Relaxed surfaces of NdCu2Ga2 (I4/mmm)

Miller indices refer to the conventional cell with roughly a = 4.1 Å, c = 10.3 Å. A slab's termination, or an adsorbate's site, needn't be the most stable one. Unless it was free, the lattice is the bulk crystal's, which may come from another functional.

A (103) slab (6 Cu, 6 Ga and 3 Nd atoms), relaxed in r2SCAN:
15
Lattice="4.1489 0 0 -2.0745 8.0632 0 0 0 22.1151" pbc="T T F"
Ga 2.073 1.665 7.892
Cu 0 7.254 8.084
Nd 2.075 4.837 8.659
Ga 0 0.09 8.825
Cu -0.001 2.547 8.869
Ga -0.001 6.493 10.346
Cu 0.001 4.032 10.811
Nd 2.074 1.659 11.058
Cu 2.074 7.349 11.305
Ga 2.075 4.888 11.769
Cu 0.001 0.771 13.246
Ga 0 3.228 13.29
Nd 0 6.544 13.456
Cu 2.074 4.127 14.031
Ga 2.076 1.652 14.223

A (103) slab with S added as an adsorbate (12 Cu, 12 Ga, 6 Nd and 1 S atoms), relaxed in r2SCAN with the first 16 atoms held:
31
Lattice="8.2978 0 0 -2.0745 8.0632 0 0 0 22.1151" pbc="T T F"
Ga 2.073 1.665 6.642
Ga 6.222 1.665 6.642
Cu 0 7.254 6.834
Cu 4.149 7.254 6.834
Nd 2.075 4.837 7.409
Nd 6.224 4.837 7.409
Ga 0 0.09 7.575
Ga 4.149 0.09 7.575
Cu -0.001 2.547 7.619
Cu 4.148 2.547 7.619
Ga -0.001 6.493 9.096
Ga 4.148 6.493 9.096
Cu 0.001 4.032 9.561
Cu 4.15 4.032 9.561
Nd 2.074 1.659 9.808
Nd 6.223 1.659 9.808
Cu 6.223 7.298 10.093
Cu 2.073 7.389 10.059
Ga 2.079 4.936 10.506
Ga 6.215 4.813 10.578
Cu -0.014 0.899 11.917
Cu 4.166 0.885 11.959
Ga 4.192 3.372 11.988
Ga -0.056 3.354 12.06
Nd -0.058 6.611 12.359
Nd 4.201 6.637 12.359
Cu 2.071 4.222 12.757
Ga 2.12 1.797 12.946
Ga 6.188 1.868 12.976
Cu 6.206 4.325 13.096
S 6.216 6.32 14.146

A (103) slab (12 Cu, 12 Ga and 6 Nd atoms), relaxed in r2SCAN with the first 16 atoms held:
30
Lattice="8.2978 0 0 -2.0745 8.0632 0 0 0 22.1151" pbc="T T F"
Ga 2.073 1.665 6.642
Ga 6.222 1.665 6.642
Cu 0 7.254 6.834
Cu 4.149 7.254 6.834
Nd 2.075 4.837 7.409
Nd 6.224 4.837 7.409
Ga 0 0.09 7.575
Ga 4.149 0.09 7.575
Cu -0.001 2.547 7.619
Cu 4.148 2.547 7.619
Ga -0.001 6.493 9.096
Ga 4.148 6.493 9.096
Cu 0.001 4.032 9.561
Cu 4.15 4.032 9.561
Nd 2.074 1.659 9.808
Nd 6.223 1.659 9.808
Cu 2.074 7.347 10.055
Cu 6.223 7.343 10.056
Ga 2.074 4.888 10.516
Ga 6.224 4.884 10.522
Cu -0.005 0.762 11.995
Cu 4.146 0.766 11.991
Ga -0.003 3.22 12.045
Ga 4.148 3.224 12.048
Nd -0.003 6.533 12.211
Nd 4.146 6.531 12.212
Cu 2.071 4.124 12.773
Cu 6.222 4.117 12.782
Ga 2.07 1.642 12.969
Ga 6.218 1.641 12.972
